Relaxed structures: RbMgSb

One point defect at a time was put into RbMgSb: Mg vacancy; Sb-on-Mg antisite; Sb vacancy. The perfect cell has 48 atoms. Its lattice was held, and the atoms relaxed.

A neutral Mg vacancy in RbMgSb (P4/nmm), 48-atom cell, spin-polarized, relaxed in r2SCAN:
{"group": "I-42m", "cell": {"a": 13.836, "c": 17.123}, "sites": [["Mg", "2b", 0, 0, 0.5], ["Mg", "4c", 0, 0.5, 0], ["Mg", "8f", 0, 0.2509, 0], ["Mg", "8g", 0, 0.2499, 0.5], ["Mg", "8i", 0.2479, 0.2479, 0.5011], ["Rb", "8i", 0.1197, 0.1197, 0.1671], ["Rb", "8i", 0.1256, 0.1256, 0.6786], ["Rb", "16j", 0.124, 0.3739, 0.3227], ["Sb", "8i", 0.1237, 0.1237, 0.4047], ["Sb", "8i", 0.1297, 0.1297, 0.9086], ["Sb", "16j", 0.124, 0.3746, 0.595]]}

A neutral Mg vacancy in RbMgSb (P4/nmm), 48-atom cell, spin-polarized, relaxed in PBEsol (doubtful):
{"group": "I-42m", "cell": {"a": 13.717, "c": 16.939}, "sites": [["Mg", "2b", 0, 0, 0.5], ["Mg", "4c", 0, 0.5, 0], ["Mg", "8f", 0, 0.2478, 0], ["Mg", "8g", 0, 0.2496, 0.5], ["Mg", "8i", 0.2482, 0.2482, 0.4997], ["Rb", "8i", 0.1193, 0.1193, 0.1664], ["Rb", "8i", 0.1263, 0.1263, 0.6779], ["Rb", "16j", 0.1239, 0.3739, 0.3235], ["Sb", "8i", 0.1232, 0.1232, 0.4024], ["Sb", "8i", 0.1304, 0.1304, 0.9049], ["Sb", "16j", 0.1246, 0.3746, 0.5963]]}

A neutral Sb-on-Mg antisite in RbMgSb (P4/nmm), 48-atom cell, relaxed in r2SCAN:
{"group": "I-42m", "cell": {"a": 13.836, "c": 17.123}, "sites": [["Mg", "2b", 0, 0, 0.5], ["Mg", "4c", 0, 0.5, 0], ["Mg", "8f", 0, 0.2547, 0], ["Mg", "8g", 0, 0.2488, 0.5], ["Mg", "8i", 0.2451, 0.2451, 0.5016], ["Rb", "8i", 0.1219, 0.1219, 0.1725], ["Rb", "8i", 0.1251, 0.1251, 0.6778], ["Rb", "16j", 0.1224, 0.3734, 0.3227], ["Sb", "2a", 0, 0, 0], ["Sb", "8i", 0.1232, 0.1232, 0.4044], ["Sb", "8i", 0.1349, 0.1349, 0.9066], ["Sb", "16j", 0.124, 0.3746, 0.5952]]}

A neutral Sb-on-Mg antisite in RbMgSb (P4/nmm), 48-atom cell, relaxed in PBEsol:
{"group": "I-42m", "cell": {"a": 13.717, "c": 16.939}, "sites": [["Mg", "2b", 0, 0, 0.5], ["Mg", "4c", 0, 0.5, 0], ["Mg", "8f", 0, 0.2547, 0], ["Mg", "8g", 0, 0.249, 0.5], ["Mg", "8i", 0.2459, 0.2459, 0.5018], ["Rb", "8i", 0.1236, 0.1236, 0.1738], ["Rb", "8i", 0.1248, 0.1248, 0.6765], ["Rb", "16j", 0.1225, 0.3739, 0.3237], ["Sb", "2a", 0, 0, 0], ["Sb", "8i", 0.1239, 0.1239, 0.4029], ["Sb", "8i", 0.1327, 0.1327, 0.9044], ["Sb", "16j", 0.1243, 0.3746, 0.5971]]}

A neutral Sb vacancy in RbMgSb (P4/nmm), 48-atom cell, spin-polarized, relaxed in r2SCAN:
{"group": "I4mm", "cell": {"a": 13.836, "c": 17.123}, "sites": [["Mg", "8c", 0.1209, 0.1209, 0.3736], ["Mg", "8c", 0.1254, 0.1254, 0.8744], ["Mg", "16e", 0.1251, 0.3739, 0.3757], ["Rb", "2a", 0, 0, 0.0485], ["Rb", "2a", 0, 0, 0.5528], ["Rb", "4b", 0, 0.5, 0.0511], ["Rb", "8c", 0.2493, 0.2493, 0.5511], ["Rb", "8d", 0, 0.2504, 0.6993], ["Rb", "8d", 0, 0.2543, 0.1987], ["Sb", "2a", 0, 0, 0.7808], ["Sb", "4b", 0, 0.5, 0.2822], ["Sb", "8c", 0.2481, 0.2481, 0.2805], ["Sb", "8d", 0, 0.2491, 0.4698], ["Sb", "8d", 0, 0.2496, 0.9693]]}

A neutral Sb vacancy in RbMgSb (P4/nmm), 48-atom cell, spin-polarized, relaxed in PBEsol:
{"group": "I4mm", "cell": {"a": 13.717, "c": 16.939}, "sites": [["Mg", "8c", 0.1213, 0.1213, 0.3763], ["Mg", "8c", 0.126, 0.126, 0.8741], ["Mg", "16e", 0.1248, 0.3741, 0.3752], ["Rb", "2a", 0, 0, 0.0449], ["Rb", "2a", 0, 0, 0.5526], ["Rb", "4b", 0, 0.5, 0.0498], ["Rb", "8c", 0.2498, 0.2498, 0.0504], ["Rb", "8d", 0, 0.2508, 0.6999], ["Rb", "8d", 0, 0.2535, 0.1991], ["Sb", "2a", 0, 0, 0.779], ["Sb", "4b", 0, 0.5, 0.2798], ["Sb", "8c", 0.2467, 0.2467, 0.2786], ["Sb", "8d", 0, 0.2497, 0.9705], ["Sb", "8d", 0, 0.2498, 0.4722]]}
